Relaxed surfaces of MnCo2N3 (Imm2)

Miller indices refer to the conventional cell with roughly a = 3.0 Å, b = 9.0 Å, c = 4.3 Å. A slab's termination, or an adsorbate's site, needn't be the most stable one. Unless it was free, the lattice is the bulk crystal's, which may come from another functional.

A (010) slab with O added as an adsorbate (8 Co, 4 Mn, 12 N and 1 O atoms), relaxed in RPBE with the first 12 atoms held:
25
Lattice="3.0433 4.278 0 -3.0433 4.278 0 0 0 21.7634" pbc="T T F"
N -1.522 3.207 5.866
N 1.522 3.207 5.866
Co 0 4.092 6.153
Co 0 8.37 6.153
Mn -1.522 2.182 7.31
Mn 1.522 2.182 7.31
N 0 1.156 7.391
N 0 5.434 7.391
N -1.522 3.138 8.851
N 1.522 3.138 8.851
Co 0 4.218 8.868
Co 0 8.496 8.868
Co -1.415 6.244 10.303
Co 1.415 6.244 10.303
N 0 0.999 10.406
N 0 5.062 10.504
N -1.502 3.136 11.787
N 1.502 3.136 11.787
Mn 0 8.401 11.821
Mn 0 4.261 12.144
Co -1.364 1.962 13.237
Co 1.364 1.962 13.237
N 0 0.714 13.315
N 0 5.63 13.258
O 0 3.096 13.877

A (010) slab (8 Co, 4 Mn and 12 N atoms), relaxed in RPBE with the first 12 atoms held:
24
Lattice="3.0433 4.278 0 -3.0433 4.278 0 0 0 21.7634" pbc="T T F"
N -1.522 3.207 5.866
N 1.522 3.207 5.866
Co 0 4.092 6.153
Co 0 8.37 6.153
Mn -1.522 2.182 7.31
Mn 1.522 2.182 7.31
N 0 1.156 7.391
N 0 5.434 7.391
N -1.522 3.138 8.851
N 1.522 3.138 8.851
Co 0 4.218 8.868
Co 0 8.496 8.868
N 0 1.013 10.411
N 0 5.26 10.414
Co -1.503 6.352 10.391
Co 1.503 6.352 10.391
Mn 0 0.036 11.94
N -1.52 3.289 11.868
N 1.52 3.289 11.868
Mn 0 4.317 11.963
Co -1.53 6.224 13.108
Co 1.53 6.224 13.108
N 0 1.048 13.394
N 0 5.351 13.396

A (010) slab with CO added as an adsorbate (1 C, 8 Co, 4 Mn, 12 N and 1 O atoms), relaxed in RPBE with the first 12 atoms held:
26
Lattice="3.0433 4.278 0 -3.0433 4.278 0 0 0 21.7634" pbc="T T F"
N -1.522 3.207 5.866
N 1.522 3.207 5.866
Co 0 4.092 6.153
Co 0 8.37 6.153
Mn -1.522 2.182 7.31
Mn 1.522 2.182 7.31
N 0 1.156 7.391
N 0 5.434 7.391
N -1.522 3.138 8.851
N 1.522 3.138 8.851
Co 0 4.218 8.868
Co 0 8.496 8.868
N 0.013 1.001 10.397
N -0.012 5.279 10.396
Co 1.522 6.334 10.376
Co -1.522 6.371 10.431
Mn 0.005 0.037 11.934
N -1.522 3.27 11.85
N 1.522 3.312 11.876
Mn -0.005 4.315 11.934
Co 1.522 6.216 13.094
Co -1.521 6.311 13.299
N -0.025 1.027 13.373
N 0.026 5.304 13.373
C 1.524 2.782 14.942
O 1.526 3.182 16.024

A (010) slab with CO added as an adsorbate (1 C, 8 Co, 4 Mn, 12 N and 1 O atoms), relaxed in RPBE with the first 12 atoms held:
26
Lattice="3.0433 4.278 0 -3.0433 4.278 0 0 0 21.7634" pbc="T T F"
N -1.522 3.207 5.866
N 1.522 3.207 5.866
Co 0 4.092 6.153
Co 0 8.37 6.153
Mn -1.522 2.182 7.31
Mn 1.522 2.182 7.31
N 0 1.156 7.391
N 0 5.434 7.391
N -1.522 3.138 8.851
N 1.522 3.138 8.851
Co 0 4.218 8.868
Co 0 8.496 8.868
N 0 0.994 10.397
N 0 5.216 10.437
Co -1.48 6.323 10.369
Co 1.479 6.323 10.368
Mn -0.001 8.432 11.827
N -1.47 3.216 11.868
N 1.468 3.218 11.866
Mn -0.001 4.339 12.008
N -0.005 0.731 13.316
Co -1.319 1.999 13.295
Co 1.313 2.001 13.298
N -0.002 5.556 13.299
C 0.021 2.819 14.552
O -0.002 3.256 15.638
